Relaxed point defects in PdPb2Cl6 (C2/m)

Each is one defect in a periodic cell, named by the atoms that it adds and removes. Nearby atoms may have rearranged, and its site needn't be the most stable one. Unless it was free, the lattice is the bulk crystal's, which may come from another functional.

Tl in place of one Pb atom (Cl36Pb11Pd6Tl, charge +1), relaxed in r2SCAN:
54
Lattice="10.8683 -3.4701 -0.2676 5.1384 3.4701 -10.0528 5.7299 6.9403 9.7852" pbc="T T T"
Pd 5.2 3.498 -9.994
Cl 11.725 1.773 -8.885
Tl 10.08 3.324 -7.261
Pb 13.735 -0.067 -6.992
Cl 11.603 1.726 -5.475
Cl 8.197 1.906 -5.359
Cl 11.217 5.082 -5.431
Cl 15.1 1.751 -5.169
Cl 4.469 1.728 -5.024
Cl 7.73 5.289 -4.99
Pb 13.013 3.557 -3.734
Pb 9.642 0.042 -3.565
Pb 9.469 6.918 -3.418
Pb 5.9 3.537 -3.22
Cl 11.512 1.938 -1.887
Cl 18.769 5.096 -1.893
Cl 15.143 5.339 -1.86
Cl 8.002 -1.663 -1.787
Cl 7.908 1.568 -1.799
Cl 11.52 5.206 -1.845
Cl 11.597 -1.799 -1.696
Cl 15.08 1.456 -1.653
Cl 11.54 8.828 -1.742
Cl 7.903 5.303 -1.585
Cl 4.317 1.703 -1.491
Pd 10.876 3.554 -0.353
Pd 14.564 7.006 -0.383
Pd 7.274 -0.069 -0.283
Pd 7.252 6.95 -0.108
Pd 3.7 3.253 0.107
Cl 13.915 8.688 1.034
Cl 17.47 5.099 1.137
Cl 6.596 1.497 1.237
Cl 10.238 1.932 1.164
Cl 10.251 5.161 1.184
Cl 13.886 5.432 1.163
Cl 10.242 -1.847 1.324
Cl 10.254 8.778 1.251
Cl 13.928 1.38 1.373
Cl 6.6 5.328 1.398
Cl 3.046 1.603 1.588
Pb 15.814 3.463 2.901
Pb 8.607 3.593 2.898
Pb 12.19 7.001 2.947
Pb 12.025 0.037 3.092
Cl 10.163 5.231 4.619
Cl 17.392 5.229 4.588
Cl 13.75 5.257 4.593
Cl 9.986 1.732 4.691
Cl 13.632 1.828 4.685
Cl 6.477 5.155 4.857
Pb 11.712 3.461 6.399
Pb 8.049 6.937 6.587
Cl 10.058 5.119 8.108
